Relaxed structures: InAlTe3

In InAlTe3, every Te atom was replaced by S or Se. Each began in the structure of InAlTe3, and the atoms and the lattice relaxed within its symmetry.

InAlTe3 (Cc), relaxed in LDA (VASP):
{"group": "Cc", "cell": {"a": 7.294, "b": 12.714, "c": 7.259, "beta": 107.32}, "sites": [["Al", "4a", 0.4718, 0.086, 0.99], ["In", "4a", 0.0002, 0.2495, 0.0008], ["Te", "4a", 0.0977, 0.2308, 0.4022], ["Te", "4a", 0.1079, 0.0735, 0.8431], ["Te", "4a", 0.1469, 0.43, 0.8677]]}

InAlTe3 (Cc), relaxed in rMS-RPBEl (VASP):
{"group": "Cc", "cell": {"a": 7.58, "b": 13.514, "c": 7.455, "beta": 105.58}, "sites": [["Al", "4a", 0.4701, 0.0838, 0.9909], ["In", "4a", 0.0025, 0.2521, 0], ["Te", "4a", 0.1067, 0.2468, 0.3972], ["Te", "4a", 0.1204, 0.0841, 0.8555], ["Te", "4a", 0.1248, 0.4304, 0.8603]]}

InAlTe3 (Cc), relaxed in r2SCAN+SOC (our DFT code):
{"group": "Cc", "cell": {"a": 7.477, "b": 13.206, "c": 7.401, "beta": 106.41}, "sites": [["Al", "4a", 0.471, 0.0829, 0.9905], ["In", "4a", 0.0013, 0.2485, 0.9982], ["Te", "4a", 0.103, 0.2433, 0.3975], ["Te", "4a", 0.1166, 0.0766, 0.8546], ["Te", "4a", 0.1326, 0.4288, 0.863]]}

InAlS3 (Cc), relaxed in HSE06 (our DFT code):
{"group": "Cc", "cell": {"a": 6.622, "b": 11.86, "c": 6.475, "beta": 104.14}, "sites": [["Al", "4a", 0.4697, 0.0786, 0.9916], ["In", "4a", 0.0025, 0.2446, 0.0005], ["S", "4a", 0.1082, 0.4272, 0.8533], ["S", "4a", 0.111, 0.2596, 0.3961], ["S", "4a", 0.1331, 0.0808, 0.8623]]}

InAlS3 (Cc), relaxed in PBEsol (our DFT code):
{"group": "Cc", "cell": {"a": 6.524, "b": 11.636, "c": 6.422, "beta": 104.42}, "sites": [["Al", "4a", 0.4704, 0.0789, 0.9912], ["In", "4a", 0.0011, 0.2439, 0.9997], ["S", "4a", 0.1044, 0.2519, 0.3999], ["S", "4a", 0.1214, 0.4274, 0.8556], ["S", "4a", 0.1272, 0.0755, 0.8574]]}

InAlS3 (Cc), relaxed in r2SCAN (our DFT code):
{"group": "Cc", "cell": {"a": 6.594, "b": 11.789, "c": 6.477, "beta": 104.42}, "sites": [["Al", "4a", 0.4706, 0.0784, 0.9913], ["In", "4a", 0.0019, 0.2438, 0.9997], ["S", "4a", 0.1081, 0.2574, 0.3968], ["S", "4a", 0.1126, 0.4272, 0.8537], ["S", "4a", 0.1313, 0.0779, 0.8624]]}

InAlS3 (Cc), relaxed in r2SCAN+SOC (our DFT code):
{"group": "Cc", "cell": {"a": 6.594, "b": 11.787, "c": 6.477, "beta": 104.46}, "sites": [["Al", "4a", 0.4706, 0.0784, 0.9913], ["In", "4a", 0.002, 0.2438, 0.9997], ["S", "4a", 0.1081, 0.2573, 0.3968], ["S", "4a", 0.1126, 0.4272, 0.8538], ["S", "4a", 0.1312, 0.078, 0.8623]]}

InAlS3 (Cc), relaxed in LDA (CP2K):
{"group": "Cc", "cell": {"a": 6.437, "b": 11.383, "c": 6.367, "beta": 105.16}, "sites": [["Al", "4a", 0.4711, 0.0795, 0.9905], ["In", "4a", 0.0003, 0.2433, 0.9995], ["S", "4a", 0.1005, 0.2473, 0.402], ["S", "4a", 0.1245, 0.072, 0.8549], ["S", "4a", 0.1281, 0.4279, 0.8569]]}

InAlSe3 (Cc), relaxed in HSE06 (our DFT code):
{"group": "Cc", "cell": {"a": 6.91, "b": 12.317, "c": 6.802, "beta": 105.0}, "sites": [["Al", "4a", 0.4697, 0.0805, 0.9907], ["In", "4a", 0.0022, 0.2466, 0.9992], ["Se", "4a", 0.1059, 0.2509, 0.3981], ["Se", "4a", 0.122, 0.4283, 0.8571], ["Se", "4a", 0.1248, 0.0781, 0.8588]]}

InAlSe3 (Cc), relaxed in r2SCAN (our DFT code):
{"group": "Cc", "cell": {"a": 6.892, "b": 12.264, "c": 6.805, "beta": 105.28}, "sites": [["Al", "4a", 0.4703, 0.0804, 0.9904], ["In", "4a", 0.0018, 0.246, 0.9987], ["Se", "4a", 0.104, 0.2494, 0.3985], ["Se", "4a", 0.1236, 0.0762, 0.8586], ["Se", "4a", 0.1249, 0.4283, 0.8576]]}

InAlSe3 (Cc), relaxed in LDA (VASP):
{"group": "Cc", "cell": {"a": 6.741, "b": 11.859, "c": 6.692, "beta": 106.06}, "sites": [["Al", "4a", 0.4711, 0.0822, 0.9898], ["In", "4a", 0.0001, 0.246, 0.9997], ["Se", "4a", 0.0981, 0.2386, 0.4032], ["Se", "4a", 0.1159, 0.0718, 0.8491], ["Se", "4a", 0.1393, 0.4288, 0.862]]}

InAlSe3 (Cc), relaxed in rMS-RPBEl (VASP):
{"group": "Cc", "cell": {"a": 7.027, "b": 12.586, "c": 6.869, "beta": 104.48}, "sites": [["Al", "4a", 0.4697, 0.0808, 0.9919], ["In", "4a", 0.0016, 0.2476, 0.9975], ["Se", "4a", 0.1083, 0.2547, 0.3965], ["Se", "4a", 0.1159, 0.429, 0.8564], ["Se", "4a", 0.129, 0.0816, 0.8616]]}

InAlSe3 (Cc), relaxed in r2SCAN+SOC (our DFT code):
{"group": "Cc", "cell": {"a": 6.893, "b": 12.261, "c": 6.806, "beta": 105.31}, "sites": [["Al", "4a", 0.4703, 0.0804, 0.9904], ["In", "4a", 0.0018, 0.246, 0.9987], ["Se", "4a", 0.104, 0.2494, 0.3985], ["Se", "4a", 0.1235, 0.0762, 0.8586], ["Se", "4a", 0.1249, 0.4283, 0.8577]]}
